Relaxed structures: P63/mmc NbSe2(0001) on P213 CoSi(111)

13 cells of NbSe2(0001) on 4 of CoSi(111), with [2-750] along [10-1]; the film is strained by −1.0% and −1.0% in the plane and +0.5% along its normal. The learned potential PET-MAD placed the film on the substrate, for up to three pairs of terminations. DFT then relaxed up to 6 Å on each side of the interface, with the rest of the substrate held and the rest of the film rigid, and the same atoms of each slab alone.

The interface (80 Co, 26 Nb, 52 Se and 80 Si atoms), relaxed in r2SCAN+rVV10:
238
Lattice="12.3769 0 0 -6.1884 10.7187 0 0 0 38.4" pbc="T T F"
Si 3.09 1.792 7.459
Si 9.279 1.792 7.459
Si -0.004 7.152 7.459
Si 6.184 7.152 7.459
Co 0.002 3.572 7.931
Co 6.19 3.572 7.931
Co -3.093 8.932 7.931
Co 3.096 8.932 7.931
Si -0.565 1.494 8.412
Si 5.623 1.494 8.412
Si 2.087 4.126 8.408
Si 8.275 4.126 8.408
Si -1.516 5.104 8.412
Si 4.672 5.104 8.412
Si -3.659 6.853 8.412
Si 2.529 6.853 8.412
Si -1.007 9.485 8.408
Si 5.181 9.485 8.408
Si -4.61 10.464 8.412
Si 1.578 10.464 8.412
Co 3.781 0.431 9.211
Co 9.97 0.431 9.211
Co 1.577 1.873 9.212
Co 7.765 1.873 9.212
Co 3.927 3.06 9.211
Co 10.116 3.06 9.211
Co 0.687 5.79 9.211
Co 6.875 5.79 9.211
Co -1.518 7.232 9.212
Co 4.671 7.232 9.212
Co 0.833 8.42 9.211
Co 7.021 8.42 9.211
Si 0 3.574 10.057
Si 6.189 3.574 10.057
Si -3.094 8.933 10.057
Si 3.095 8.933 10.057
Co 0.002 0 10.281
Co 6.19 0 10.281
Co -3.093 5.359 10.281
Co 3.096 5.359 10.281
Si 2.127 0.552 10.978
Si 8.315 0.552 10.978
Si 4.649 1.566 10.977
Si 10.837 1.566 10.977
Si 2.508 3.244 10.977
Si 8.696 3.244 10.977
Si -0.967 5.911 10.978
Si 5.221 5.911 10.978
Si 1.555 6.926 10.977
Si 7.743 6.926 10.977
Si -0.587 8.603 10.977
Si 5.602 8.603 10.977
Co -1.548 3.713 11.749
Co 4.641 3.713 11.749
Co 0.895 4.842 11.749
Co 7.084 4.842 11.749
Co -4.642 9.072 11.749
Co 1.546 9.072 11.749
Co -2.199 10.201 11.749
Co 3.99 10.201 11.749
Co 0.651 2.162 11.75
Co 6.84 2.162 11.75
Co -2.443 7.521 11.75
Co 3.745 7.521 11.75
Si 0 0 12.551
Si 6.188 0 12.551
Si -3.095 5.36 12.551
Si 3.094 5.36 12.551
Co 3.094 1.786 12.785
Co 9.283 1.786 12.785
Co 0 7.146 12.785
Co 6.188 7.146 12.785
Si -0.967 2.345 13.496
Si 5.221 2.345 13.496
Si 1.547 3.349 13.496
Si 7.736 3.349 13.496
Si -0.58 5.025 13.496
Si 5.609 5.025 13.496
Si -4.062 7.704 13.496
Si 2.127 7.704 13.496
Si -1.547 8.708 13.496
Si 4.641 8.708 13.496
Si -3.674 10.384 13.496
Si 2.515 10.384 13.496
Co 4.636 0.146 14.264
Co 10.829 0.152 14.266
Co 0.902 1.269 14.261
Co 7.094 1.265 14.266
Co 3.737 3.936 14.256
Co 9.924 3.943 14.265
Co 1.541 5.515 14.257
Co 7.734 5.507 14.261
Co -2.191 6.631 14.264
Co 4.005 6.628 14.256
Co 0.647 9.304 14.261
Co 6.839 9.301 14.264
Si 3.083 1.775 15.077
Si 9.283 1.787 15.082
Si 6.205 7.141 15.077
Si -0.004 7.162 15.077
Co -0.012 3.585 15.288
Co 6.184 3.557 15.288
Co -3.095 8.932 15.327
Co 3.109 8.936 15.288
Si 5.6 1.438 16.029
Si -0.589 1.473 16.028
Si 2.104 4.134 16.012
Si 8.302 4.114 16.028
Si 4.65 5.115 16.012
Si -1.555 5.15 16.029
Si -3.665 6.816 16.036
Si 2.527 6.83 16.012
Si -0.976 9.496 16.035
Si 5.237 9.491 16.029
Si -4.641 10.486 16.036
Si 1.569 10.492 16.029
Co 3.731 0.376 16.79
Co 9.959 0.384 16.789
Co 1.511 1.923 16.774
Co 7.728 1.903 16.788
Co 3.949 3.057 16.765
Co 10.16 3.075 16.788
Co 6.861 5.707 16.774
Co 0.672 5.771 16.766
Co -1.539 7.301 16.789
Co 4.661 7.252 16.765
Co 0.91 8.448 16.774
Co 7.092 8.403 16.79
Si 6.147 3.529 17.561
Si -0.018 3.632 17.561
Si -3.094 8.934 17.65
Si 3.154 8.919 17.561
Co 0.009 0.009 17.819
Co 3.093 5.36 17.776
Co 9.27 5.364 17.818
Co 0.003 10.707 17.818
Si 8.292 0.539 18.613
Si 2.021 0.591 18.594
Si 4.639 1.52 18.582
Si 10.858 1.553 18.614
Si 2.459 3.311 18.58
Si 8.697 3.27 18.613
Si 5.185 5.834 18.579
Si -1.006 5.942 18.583
Si 7.762 6.814 18.593
Si 1.637 6.934 18.58
Si 5.647 8.619 18.583
Si -0.5 8.675 18.593
Co 6.809 2.121 19.185
Co 0.606 2.259 19.194
Co 4.559 3.641 19.176
Co -1.569 3.762 19.186
Co 7.024 4.756 19.194
Co 0.872 4.951 19.176
Co 3.85 7.488 19.176
Co 1.652 9.066 19.194
Co 4.042 10.196 19.186
Co -2.28 7.621 19.324
Co -4.639 8.884 19.323
Co -2.365 10.296 19.327
Se 2.718 0.135 21.355
Se 6.128 1.102 21.392
Se 0.291 2.509 21.444
Se 3.724 3.499 21.383
Se 6.963 4.361 21.445
Se -2.115 4.861 21.392
Se 1.164 5.743 21.386
Se 4.388 6.839 21.384
Se 7.802 7.651 21.354
Se -1.247 8.296 21.353
Se 2.024 9.213 21.444
Se 5.262 10.121 21.394
Se 9.28 1.787 21.492
Nb 2.271 2.11 23.028
Nb 6.319 6.274 23.028
Nb -2.626 6.912 22.983
Nb 0.689 7.701 23.028
Nb -5.084 9.536 22.984
Nb -1.579 10.354 22.983
Nb 5.513 2.896 23.122
Nb -0.255 4.494 23.123
Nb 3.094 5.36 23.086
Nb 4.018 8.69 23.123
Nb 7.897 0.443 23.166
Nb 11.134 1.269 23.166
Nb 8.811 3.652 23.167
Se 2.655 0.117 24.619
Se 7.852 7.607 24.62
Se -1.233 8.363 24.619
Se 0.33 2.579 24.729
Se 6.885 4.36 24.727
Se 2.065 9.147 24.73
Se 5.936 0.953 24.761
Se 3.602 3.449 24.759
Se -2.148 5.106 24.76
Se 1.181 5.878 24.757
Se 4.494 6.758 24.759
Se 5.487 10.03 24.761
Se 9.28 1.789 24.884
Se 0.694 0.696 27.743
Se 4.026 1.52 27.743
Se 7.358 2.345 27.743
Se -1.686 3.17 27.743
Se 1.646 3.994 27.743
Se 4.978 4.819 27.743
Se 8.31 5.643 27.743
Se -0.734 6.468 27.743
Se 2.598 7.292 27.743
Se 5.93 8.117 27.743
Se -3.115 8.941 27.743
Se 0.218 9.766 27.743
Se 3.55 10.59 27.743
Nb 7.836 0.42 29.403
Nb 11.168 1.244 29.403
Nb 2.123 2.069 29.403
Nb 5.456 2.893 29.403
Nb 8.788 3.718 29.403
Nb -0.257 4.542 29.403
Nb 3.075 5.367 29.403
Nb 6.408 6.191 29.403
Nb -2.637 7.016 29.403
Nb 0.695 7.84 29.403
Nb 4.028 8.665 29.403
Nb -5.017 9.489 29.403
Nb -1.685 10.314 29.403
Se 0.693 0.693 31.084
Se 4.025 1.518 31.084
Se 7.357 2.342 31.084
Se -1.687 3.167 31.084
Se 1.645 3.991 31.084
Se 4.977 4.816 31.084
Se 8.309 5.64 31.084
Se -0.735 6.465 31.084
Se 2.597 7.289 31.084
Se 5.929 8.114 31.084
Se -3.115 8.938 31.084
Se 0.217 9.763 31.084
Se 3.549 10.587 31.084

The strained slab of P63/mmc NbSe2(0001) alone (26 Nb and 52 Se atoms), relaxed in r2SCAN+rVV10:
78
Lattice="12.3769 0 0 -6.1884 10.7187 0 0 0 23.04" pbc="T T F"
Se 2.609 0.143 6.671
Se 5.942 0.968 6.672
Se 9.274 1.793 6.674
Se 0.23 2.617 6.673
Se 3.561 3.442 6.67
Se 6.893 4.264 6.672
Se -2.149 5.09 6.67
Se 1.183 5.915 6.671
Se 4.515 6.739 6.671
Se 7.846 7.564 6.671
Se -1.198 8.388 6.673
Se 2.134 9.212 6.671
Se 5.466 10.036 6.671
Nb 7.852 0.415 8.353
Nb 11.184 1.24 8.353
Nb 2.142 2.066 8.353
Nb 5.466 2.891 8.353
Nb 8.803 3.721 8.353
Nb -0.24 4.543 8.353
Nb 3.092 5.365 8.353
Nb 6.425 6.188 8.353
Nb -2.623 7.011 8.353
Nb 0.71 7.837 8.353
Nb 4.044 8.662 8.352
Nb -5.001 9.487 8.353
Nb -1.67 10.314 8.353
Se 2.612 0.144 10.018
Se 5.946 0.969 10.017
Se 9.277 1.794 10.015
Se 0.233 2.618 10.016
Se 3.564 3.443 10.02
Se 6.896 4.265 10.018
Se -2.146 5.091 10.019
Se 1.186 5.916 10.018
Se 4.518 6.74 10.018
Se 7.85 7.565 10.018
Se -1.195 8.389 10.016
Se 2.138 9.213 10.018
Se 5.469 10.037 10.018
Se 0.698 0.697 12.993
Se 4.03 1.521 12.993
Se 7.362 2.346 12.993
Se -1.682 3.17 12.993
Se 1.65 3.995 12.993
Se 4.982 4.819 12.993
Se 8.314 5.644 12.993
Se -0.73 6.468 12.993
Se 2.602 7.293 12.993
Se 5.934 8.117 12.993
Se -3.11 8.942 12.993
Se 0.222 9.767 12.993
Se 3.554 10.591 12.993
Nb 7.84 0.42 14.653
Nb 11.172 1.245 14.653
Nb 2.127 2.07 14.653
Nb 5.46 2.894 14.653
Nb 8.792 3.719 14.653
Nb -0.253 4.543 14.653
Nb 3.079 5.368 14.653
Nb 6.412 6.192 14.653
Nb -2.633 7.017 14.653
Nb 0.699 7.841 14.653
Nb 4.032 8.666 14.653
Nb -5.013 9.49 14.653
Nb -1.681 10.315 14.653
Se 0.697 0.694 16.334
Se 4.029 1.519 16.334
Se 7.361 2.343 16.334
Se -1.683 3.168 16.334
Se 1.649 3.992 16.334
Se 4.981 4.817 16.334
Se 8.313 5.641 16.334
Se -0.731 6.466 16.334
Se 2.601 7.29 16.334
Se 5.933 8.115 16.334
Se -3.111 8.939 16.334
Se 0.221 9.764 16.334
Se 3.553 10.588 16.334

The interface (80 Co, 26 Nb, 52 Se and 80 Si atoms), relaxed in r2SCAN+rVV10:
238
Lattice="12.3769 0 0 -6.1884 10.7187 0 0 0 38.4" pbc="T T F"
Co 3.095 1.788 7.538
Co 9.283 1.788 7.538
Co 0.001 7.147 7.538
Co 6.189 7.147 7.538
Si -1 2.28 8.044
Si 5.189 2.28 8.044
Si 1.623 3.354 8.05
Si 7.811 3.354 8.05
Si -0.619 5.091 8.048
Si 5.569 5.091 8.048
Si -4.094 7.64 8.044
Si 2.094 7.64 8.044
Si -1.471 8.713 8.05
Si 4.717 8.713 8.05
Si -3.713 10.45 8.048
Si 2.475 10.45 8.048
Co 4.638 0.104 8.858
Co 10.826 0.104 8.858
Co 0.864 1.293 8.858
Co 7.052 1.293 8.858
Co 3.784 3.968 8.857
Co 9.972 3.968 8.857
Co 1.544 5.463 8.858
Co 7.732 5.463 8.858
Co -2.231 6.652 8.858
Co 3.958 6.652 8.858
Co 0.689 9.327 8.857
Co 6.878 9.327 8.857
Si 3.095 1.788 9.666
Si 9.283 1.788 9.666
Si 0.001 7.147 9.666
Si 6.189 7.147 9.666
Co 0 3.572 9.901
Co 6.189 3.572 9.901
Co -3.094 8.931 9.901
Co 3.095 8.931 9.901
Si -0.583 1.447 10.571
Si 5.605 1.447 10.571
Si 2.134 4.132 10.57
Si 8.322 4.132 10.57
Si -1.548 5.142 10.57
Si 4.64 5.142 10.57
Si -3.678 6.807 10.571
Si 2.511 6.807 10.571
Si -0.96 9.491 10.57
Si 5.228 9.491 10.57
Si -4.643 10.501 10.57
Si 1.546 10.501 10.57
Co 3.743 0.376 11.369
Co 9.932 0.376 11.369
Co 1.548 1.929 11.368
Co 7.736 1.929 11.368
Co 3.991 3.054 11.368
Co 10.179 3.054 11.368
Co 0.649 5.735 11.369
Co 6.838 5.735 11.369
Co -1.547 7.288 11.368
Co 4.642 7.288 11.368
Co 0.896 8.413 11.368
Co 7.085 8.413 11.368
Si -0.001 3.573 12.157
Si 6.188 3.573 12.157
Si -3.095 8.933 12.157
Si 3.094 8.933 12.157
Co 0.001 0 12.414
Co 6.189 0 12.414
Co -3.094 5.359 12.414
Co 3.095 5.359 12.414
Si 2.127 0.558 13.104
Si 8.315 0.558 13.104
Si 4.641 1.563 13.104
Si 10.83 1.563 13.104
Si 2.514 3.238 13.104
Si 8.703 3.238 13.104
Si -0.967 5.918 13.104
Si 5.221 5.918 13.104
Si 1.547 6.922 13.104
Si 7.736 6.922 13.104
Si -0.58 8.597 13.104
Si 5.609 8.597 13.104
Co 0.644 2.159 13.867
Co 6.833 2.159 13.867
Co -1.547 3.722 13.867
Co 4.641 3.722 13.867
Co 0.903 4.838 13.867
Co 7.091 4.838 13.867
Co -2.45 7.518 13.867
Co 3.739 7.518 13.867
Co -4.641 9.081 13.867
Co 1.547 9.081 13.867
Co -2.192 10.197 13.867
Co 3.997 10.197 13.867
Si 0 0 14.692
Si -3.09 5.358 14.7
Si 3.093 5.364 14.7
Si -0.004 10.716 14.7
Co 3.091 1.797 14.94
Co 9.276 1.778 14.941
Co 0 7.147 14.929
Co 6.198 7.145 14.941
Si -0.994 2.33 15.622
Si 5.207 2.336 15.62
Si 7.751 3.343 15.62
Si 1.547 3.357 15.63
Si -0.602 5.031 15.63
Si 5.607 5.042 15.62
Si -4.056 7.702 15.63
Si 2.132 7.684 15.631
Si -1.532 8.726 15.63
Si 4.668 8.694 15.622
Si -3.675 10.415 15.622
Si 2.508 10.38 15.63
Co 10.825 0.122 16.39
Co 4.642 0.166 16.431
Co 7.075 1.245 16.407
Co 0.882 1.284 16.39
Co 9.912 3.937 16.43
Co 3.729 3.97 16.407
Co 1.536 5.501 16.398
Co 7.762 5.506 16.407
Co -2.193 6.639 16.396
Co 4.01 6.616 16.431
Co 0.656 9.3 16.399
Co 6.858 9.315 16.391
Si 0 7.148 17.199
Si 9.239 1.74 17.252
Si 3.074 1.848 17.251
Co 6.189 3.574 17.288
Si 6.25 7.135 17.252
Co -0.047 3.562 17.363
Co 3.129 8.9 17.364
Co -3.084 8.98 17.364
Si -0.648 1.442 18.162
Si 5.573 1.497 18.204
Si 2.039 4.136 18.205
Si 8.295 4.081 18.204
Si 4.697 5.146 18.205
Si -1.635 5.153 18.219
Si 2.544 6.73 18.22
Si -3.628 6.886 18.204
Si 5.265 9.438 18.163
Si -0.911 9.559 18.22
Si 1.588 10.42 18.205
Si -4.617 10.562 18.162
Co 9.973 0.241 18.873
Co 7.652 1.827 18.927
Co 1.41 1.964 18.872
Co 3.941 3.18 18.926
Co 0.519 5.695 18.863
Co 6.969 5.719 18.926
Co -1.519 7.422 18.86
Co 1 8.324 18.866
Co 7.183 8.52 18.876
Co 3.741 0.474 18.981
Co 10.098 3.007 18.98
Co 4.724 7.245 18.981
Si 6.188 3.575 19.49
Si -0.197 3.536 19.608
Si 3.227 8.786 19.61
Si -3.033 9.126 19.609
Se 7.159 0.516 21.225
Se 0.717 1.863 21.188
Se 3.044 4.267 21.229
Se -0.28 5.313 21.246
Se 8.351 5.953 21.228
Se 1.721 7.83 21.244
Se -1.456 8.308 21.245
Se -4.944 9.172 21.19
Se 4.217 10.421 21.188
Se 3.857 1.027 21.282
Se 9.56 2.839 21.28
Se 5.141 6.868 21.279
Se 6.185 3.58 21.724
Nb -0.002 0.007 22.879
Nb -0.84 3.296 22.877
Nb 1.601 5.711 22.917
Nb -2.053 6.485 22.917
Nb 3.752 8.355 22.869
Nb 0.44 9.263 22.915
Nb -2.925 9.8 22.874
Nb 9.026 0.897 22.974
Nb 2.437 2.459 22.976
Nb 7.085 7.382 22.975
Nb 5.703 1.524 23.088
Nb 8.208 4.186 23.087
Nb 4.648 5.028 23.087
Se -0.417 5.243 24.513
Se 1.857 7.75 24.511
Se -1.45 8.466 24.514
Se 3.747 0.971 24.619
Se 0.498 1.895 24.568
Se 9.664 2.771 24.621
Se 5.145 6.998 24.62
Se -4.805 9.346 24.566
Se 4.295 10.212 24.562
Se 7.19 0.272 24.712
Se 6.184 3.581 24.691
Se 2.818 4.364 24.712
Se 8.547 6.103 24.711
Se 1.908 0.553 27.625
Se 10.953 1.378 27.625
Se 7.621 2.202 27.625
Se 4.289 3.027 27.625
Se 0.956 3.851 27.625
Se -2.376 4.676 27.625
Se 6.669 5.5 27.625
Se 3.336 6.325 27.625
Se 0.004 7.149 27.625
Se -3.328 7.974 27.625
Se 5.717 8.798 27.625
Se 2.384 9.623 27.625
Se -0.948 10.447 27.625
Nb 0.006 0.005 29.285
Nb 9.05 0.83 29.285
Nb 5.718 1.654 29.285
Nb 2.386 2.478 29.285
Nb -0.946 3.303 29.285
Nb 8.098 4.128 29.285
Nb 4.766 4.952 29.285
Nb 1.434 5.777 29.285
Nb -1.898 6.601 29.285
Nb 7.146 7.426 29.285
Nb 3.814 8.25 29.285
Nb 0.482 9.075 29.285
Nb -2.85 9.899 29.285
Se 1.907 0.556 30.965
Se 10.952 1.38 30.965
Se 7.62 2.205 30.965
Se 4.287 3.029 30.965
Se 0.955 3.854 30.965
Se -2.377 4.678 30.965
Se 6.668 5.503 30.965
Se 3.335 6.327 30.965
Se 0.003 7.152 30.965
Se -3.329 7.976 30.965
Se 5.716 8.801 30.965
Se 2.383 9.626 30.965
Se -0.949 10.45 30.965
